Relaxed surfaces of FeMn2CsO6 (C2/m)

Miller indices refer to the conventional cell with roughly a = 5.0 Å, b = 8.7 Å, c = 7.4 Å, beta = 103.5°. A slab's termination, or an adsorbate's site, needn't be the most stable one. Unless it was free, the lattice is the bulk crystal's, which may come from another functional.

A (001) slab (4 Cs, 4 Fe, 8 Mn and 24 O atoms, net moment 4 μB), relaxed in r2SCAN+U:
40
Lattice="5.0342 0 0 -0.0112 8.726 0 0 0 30.6757" pbc="T T F"
Cs 4.272 1.301 8.526
O 3.282 0.02 10.811
O 0.869 1.508 10.805
O 3.387 2.81 10.774
O 0.726 4.346 10.758
O 3.377 5.91 10.76
O 0.855 7.237 10.794
Fe 2.497 4.377 11.678
Mn 5.012 5.82 11.733
Mn 2.505 1.455 11.809
Mn 5.028 2.922 11.784
Mn 2.496 7.266 11.758
Fe 5.019 8.715 11.863
O 4.246 4.367 12.727
O 1.623 5.873 12.72
O 4.141 1.54 12.791
O 1.631 2.863 12.755
O 4.134 7.18 12.768
O 1.75 8.724 12.795
Cs 3.283 3.037 15.325
Cs 0.85 7.228 15.351
O 0.003 -0.001 17.885
O 2.383 1.541 17.881
O -0.001 3.086 17.908
O 4.921 5.899 17.948
O 2.502 7.402 17.921
O 2.51 4.392 17.956
Fe 4.148 1.55 18.813
Mn 1.639 0.085 18.867
Mn 1.637 2.999 18.917
Mn 4.156 4.445 18.943
Mn 4.139 7.343 18.892
Fe 1.636 5.888 18.998
O 3.275 0.031 19.87
O 0.863 1.519 19.865
O 3.278 3.028 19.881
O 0.756 4.355 19.916
O 3.407 5.919 19.918
O 0.746 7.455 19.901
Cs 4.907 0.238 22.15

A (001) slab (2 Cs, 2 Fe, 4 Mn and 12 O atoms, net moment 2.8 μB), relaxed in r2SCAN+U with the first 7 atoms held:
20
Lattice="5.0342 0 0 -2.5115 4.363 0 0 0 28.0941" pbc="T T F"
Cs 0.816 1.412 12.756
O 2.509 1.299 15.338
O -0.125 2.822 15.338
O 2.514 4.347 15.342
Mn 4.145 1.371 16.33
Fe 1.633 2.824 16.33
Mn -0.88 4.277 16.33
O 3.326 0.062 8.36
O 0.926 1.602 8.351
O -1.606 2.914 8.36
Fe 0.034 0.058 9.219
Mn 2.548 1.519 9.308
Mn 0.045 2.965 9.308
O 1.745 0.055 10.289
O -0.823 1.54 10.289
O 1.681 2.906 10.314
O 0.757 1.309 17.35
O 3.384 2.826 17.357
O 0.761 4.343 17.357
Cs 2.456 4.247 19.613

A (001) slab (8 Cs, 8 Fe, 16 Mn and 48 O atoms, net moment 8 μB), relaxed in r2SCAN+U:
80
Lattice="8.726 0 0 0.013 10.0684 0 0 0 30.6757" pbc="T T F"
Cs 7.294 2.424 8.457
Cs 3.022 6.834 8.51
O 4.38 0.755 10.772
O 1.531 0.883 10.772
O 7.209 0.897 10.794
O 8.717 3.266 10.784
O 2.846 3.412 10.776
O 5.921 3.39 10.787
O 4.372 5.805 10.793
O 1.551 5.92 10.782
O 7.21 5.902 10.774
O 0.031 8.299 10.777
O 2.867 8.416 10.796
O 5.886 8.424 10.794
Mn 2.918 0.008 11.748
Fe 4.367 2.513 11.722
Fe 0.007 5.038 11.735
Mn 7.29 7.551 11.744
Fe 0.024 10.058 11.736
Mn 1.468 2.516 11.755
Mn 7.284 2.514 11.839
Mn 2.925 5.024 11.789
Mn 5.837 5.039 11.768
Mn 1.465 7.557 11.792
Fe 4.386 7.554 11.841
Mn 5.831 10.065 11.765
O 2.852 1.643 12.735
O 7.227 9.187 12.739
O 5.886 1.642 12.773
O 0.022 1.749 12.77
O 1.528 4.155 12.751
O 7.219 4.166 12.775
O 4.381 4.264 12.752
O 2.85 6.667 12.784
O 5.915 6.665 12.767
O 0.015 6.786 12.751
O 1.543 9.2 12.754
O 4.382 9.326 12.769
Cs 1.459 0.801 15.33
Cs 5.733 3.345 15.346
Cs 1.355 5.81 15.331
Cs 5.85 8.404 15.345
O 7.171 2.397 17.906
O 1.306 2.505 17.903
O 4.34 2.503 17.941
O 2.823 4.888 17.907
O 5.662 5.014 17.922
O 8.704 5.027 17.937
O 7.19 7.429 17.925
O 1.29 7.55 17.909
O 4.355 7.547 17.891
O 2.824 9.951 17.924
O 8.712 10.048 17.901
O 5.677 10.06 17.925
Mn 8.634 1.633 18.837
Fe 2.819 6.66 18.835
Mn 5.724 1.63 18.921
Mn 1.374 4.15 18.911
Mn 4.275 4.138 18.927
Fe 7.181 4.156 18.94
Mn 5.74 6.658 18.884
Mn 8.641 6.664 18.931
Mn 1.368 9.175 18.908
Mn 4.28 9.19 18.887
Fe 7.198 9.176 18.941
Fe 2.825 1.633 18.954
O 4.346 0.734 19.9
O 1.271 0.756 19.888
O 7.201 0.881 19.891
O 8.709 3.249 19.882
O 5.662 3.263 19.904
O 2.813 3.391 19.904
O 1.319 5.79 19.882
O 4.339 5.799 19.879
O 7.174 5.915 19.899
O 5.654 8.294 19.893
O 8.721 8.312 19.902
O 2.833 8.409 19.883
Cs 8.624 1.722 22.219
Cs 4.183 7.38 22.166
